Relaxed crystal structures

ZrP2S7 (Fddd), relaxed in r2SCAN+rVV10:
{"group": "Fddd", "origin": 2, "cell": {"a": 8.627, "b": 14.909, "c": 29.784}, "sites": [["Zr", "16g", 0.125, 0.125, 0.0152], ["P", "32h", 0.1293, 0.317, 0.182], ["S", "16f", 0.125, 0.4012, 0.125], ["S", "32h", 0.0317, 0.2836, 0.4242], ["S", "32h", 0.0751, 0.0039, 0.9474], ["S", "32h", 0.0891, 0.344, 0.732]]}

Ag3PS4 (Pmn21), relaxed in r2SCAN+rVV10:
{"group": "Pmn2_1", "cell": {"a": 7.557, "b": 6.947, "c": 6.359}, "sites": [["Ag", "4b", 0.2087, 0.2862, 0.005], ["Ag", "2a", 0, 0.1603, 0.4139], ["P", "2a", 0, 0.7968, -0.0201], ["S", "4b", 0.2202, 0.6434, 0.8849], ["S", "2a", 0, 0.0593, 0.8294], ["S", "2a", 0, 0.8101, 0.3017]]}

BaZrS3 (Pnma), relaxed in r2SCAN+rVV10:
{"group": "Pnma", "cell": {"a": 7.097, "b": 9.993, "c": 7.012}, "sites": [["Ba", "4c", 0.0462, 0.25, 0.9903], ["Zr", "4b", 0, 0, 0.5], ["S", "4c", 0.4951, 0.25, 0.0628], ["S", "8d", 0.2891, 0.0328, 0.7109]]}

Cu3PS4 (P-43m), relaxed in r2SCAN+rVV10:
{"group": "P-43m", "cell": {"a": 5.138}, "sites": [["P", "1a", 0, 0, 0], ["Cu", "3c", 0, 0.5, 0.5], ["S", "4e", 0.2361, 0.2361, 0.2361]]}

Cu3PS4 (I-42m), relaxed in r2SCAN+rVV10:
{"group": "I-42m", "cell": {"a": 5.155, "c": 20.402}, "sites": [["P", "4e", 0, 0, 0.124], ["Cu", "4e", 0, 0, 0.3722], ["Cu", "4c", 0, 0.5, 0], ["Cu", "4d", 0, 0.5, 0.25], ["S", "8i", 0.2303, 0.2303, 0.1852], ["S", "8i", 0.2384, 0.2384, 0.9338]]}

Cu3PS4 (P63mc), relaxed in r2SCAN+rVV10:
{"group": "P6_3mc", "cell": {"a": 7.182, "c": 6.064}, "sites": [["P", "2b", "1/3", "2/3", 0], ["Cu", "6c", 0.8287, 0.1713, 0.0095], ["S", "2b", "1/3", "2/3", 0.3388], ["S", "6c", 0.1745, 0.8255, 0.8802]]}

Cu3PS4 (P63mc), relaxed in r2SCAN+rVV10:
{"group": "P6_3mc", "cell": {"a": 7.221, "c": 12.012}, "sites": [["P", "2a", 0, 0, 0], ["P", "2b", "1/3", "2/3", 0.2556], ["Cu", "6c", 0.4985, 0.5015, 0.0071], ["Cu", "6c", 0.8389, 0.1611, 0.2531], ["S", "2a", 0, 0, 0.1707], ["S", "2b", "1/3", "2/3", 0.4302], ["S", "6c", 0.4924, 0.5076, 0.1956], ["S", "6c", 0.8428, 0.1572, 0.4403]]}

Cu3PS4 (P63mc), relaxed in r2SCAN:
{"group": "P6_3mc", "cell": {"a": 7.217, "c": 6.082}, "sites": [["P", "2b", "1/3", "2/3", 0], ["Cu", "6c", 0.8286, 0.1714, 0.0091], ["S", "2b", "1/3", "2/3", 0.3382], ["S", "6c", 0.175, 0.825, 0.8805]]}
